Relaxed structures: P42/mnm MoO2(100) on Fm-3m PbS(111)

7 cells of MoO2(100) on 6 of PbS(111), with [012] along [1-21]; the film is strained by +1.7% and −3.0% in the plane and +1.1% along its normal. The learned potential PET-MAD placed the film on the substrate, for up to three pairs of terminations. DFT then relaxed up to 6 Å on each side of the interface, with the rest of the substrate held and the rest of the film rigid, and the same atoms of each slab alone.

The strained slab of P42/mnm MoO2(100) alone (35 Mo and 70 O atoms), relaxed in r2SCAN+rVV10:
105
Lattice="0 7.2804 0 -12.6099 0 0 0 0 25.6" pbc="T T F"
O -10.093 1.516 6.576
O -1.06 4.661 6.584
O -4.475 0.327 6.716
O -2.761 2.362 6.68
O -8.09 3.521 6.696
O -6.291 5.488 6.72
O -11.279 6.182 7.1
Mo -10.946 0.589 7.909
Mo -2.127 3.693 7.935
Mo -0.299 5.646 7.943
Mo -9.322 2.716 7.96
Mo -5.694 6.815 7.958
Mo -3.855 1.587 8.057
Mo -7.464 4.703 8.063
O -0.198 0.273 8.643
O -7.549 6.591 8.65
O -5.734 1.398 8.659
O -11.129 2.421 8.733
O -3.906 3.463 8.737
O -2.152 5.504 8.744
O -9.317 4.519 8.76
O -8.372 1.862 9.294
O -1.166 2.87 9.281
O -2.856 0.732 9.37
O -6.492 3.858 9.404
O -11.991 4.893 9.4
O -4.808 6.039 9.356
O -10.093 7.084 9.396
Mo -8.331 0.131 10.386
Mo -1.065 1.175 10.366
Mo -6.684 2.011 10.388
Mo -12.065 3.084 10.384
Mo -4.698 4.313 10.413
Mo -10.219 5.275 10.404
Mo -3.075 6.173 10.399
O -4.884 2.463 11.317
O -10.267 3.487 11.34
O -8.461 5.568 11.347
O -1.27 6.619 11.306
O -6.612 0.32 11.391
O -12.007 1.358 11.393
O -3.008 4.487 11.403
O -9.326 0.887 11.849
O -2.123 1.92 11.805
O -7.563 2.94 11.818
O -5.735 5.043 11.849
O -11.161 6.077 11.838
O -3.947 7.105 11.844
O -0.341 3.98 11.852
Mo -11.073 0.551 12.857
Mo -3.868 1.591 12.857
Mo -9.272 2.631 12.857
Mo -2.066 3.671 12.857
Mo -7.471 4.711 12.857
Mo -0.265 5.751 12.857
Mo -5.669 6.791 12.857
O -0.167 0.198 13.916
O -5.572 1.238 13.916
O -10.976 2.278 13.916
O -3.77 3.318 13.916
O -9.175 4.358 13.916
O -1.969 5.398 13.916
O -7.373 6.438 13.916
O -2.877 0.726 14.325
O -8.281 1.766 14.325
O -1.075 2.806 14.325
O -6.48 3.846 14.325
O -11.884 4.886 14.325
O -4.678 5.926 14.325
O -10.083 6.966 14.325
Mo -8.361 0.017 15.303
Mo -1.156 1.057 15.303
Mo -6.56 2.097 15.303
Mo -11.964 3.137 15.303
Mo -4.758 4.177 15.303
Mo -10.163 5.217 15.303
Mo -2.957 6.258 15.303
O -6.653 0.358 16.422
O -12.058 1.398 16.422
O -4.852 2.438 16.422
O -10.256 3.478 16.422
O -3.051 4.518 16.422
O -8.455 5.558 16.422
O -1.249 6.598 16.422
O -9.297 0.828 16.918
O -2.091 1.868 16.918
O -7.495 2.908 16.918
O -0.289 3.948 16.918
O -5.694 4.988 16.918
O -11.098 6.028 16.918
O -3.892 7.068 16.918
Mo -11.082 0.552 17.752
Mo -3.876 1.592 17.752
Mo -9.28 2.632 17.752
Mo -2.075 3.672 17.752
Mo -7.479 4.712 17.752
Mo -0.273 5.752 17.752
Mo -5.678 6.793 17.752
O -4.959 0.706 19.058
O -10.363 1.746 19.058
O -3.157 2.786 19.058
O -8.562 3.826 19.058
O -1.356 4.866 19.058
O -6.76 5.906 19.058
O -12.164 6.946 19.058
